Relaxed crystal structures

Sn2GeO6 (P42/mnm), relaxed in HSE06:
{"group": "P4_2/mnm", "cell": {"a": 4.643, "c": 9.229}, "sites": [["Ge", "2a", 0, 0, 0], ["Sn", "4e", 0, 0, 0.3336], ["O", "4f", 0.2925, 0.2925, 0], ["O", "8j", 0.3124, 0.3124, 0.3435]]}

SnO2 (Pbca), relaxed in HSE06:
{"group": "Pbca", "cell": {"a": 9.616, "b": 5.729, "c": 5.472}, "sites": [["Sn", "8c", 0.13, 0.1038, 0.8594], ["O", "8c", 0.0139, 0.1545, 0.1718], ["O", "8c", 0.2336, 0.1192, 0.531]]}

SnO2 (Pbca), relaxed in HSEsol:
{"group": "Pbca", "cell": {"a": 9.555, "b": 5.689, "c": 5.434}, "sites": [["Sn", "8c", 0.1301, 0.1031, 0.859], ["O", "8c", 0.014, 0.1547, 0.1724], ["O", "8c", 0.2343, 0.1204, 0.531]]}

HfSn2O6 (P42/mnm), relaxed in HSE06:
{"group": "P4_2/mnm", "cell": {"a": 4.788, "c": 9.605}, "sites": [["Hf", "2a", 0, 0, 0], ["Sn", "4e", 0, 0, 0.3334], ["O", "4f", 0.3075, 0.3075, 0], ["O", "8j", 0.3042, 0.3042, 0.3321]]}

GaSnSbO6 (P42nm), relaxed in HSE06:
{"group": "P4_2nm", "cell": {"a": 4.654, "c": 9.255}, "sites": [["Sn", "2a", 0, 0, 0], ["Ga", "2a", 0, 0, 0.332], ["Sb", "2a", 0, 0, 0.6657], ["O", "4c", 0.3115, 0.3115, -0.0003], ["O", "4c", 0.3031, 0.3031, 0.3274], ["O", "4c", 0.3022, 0.3022, 0.67]]}
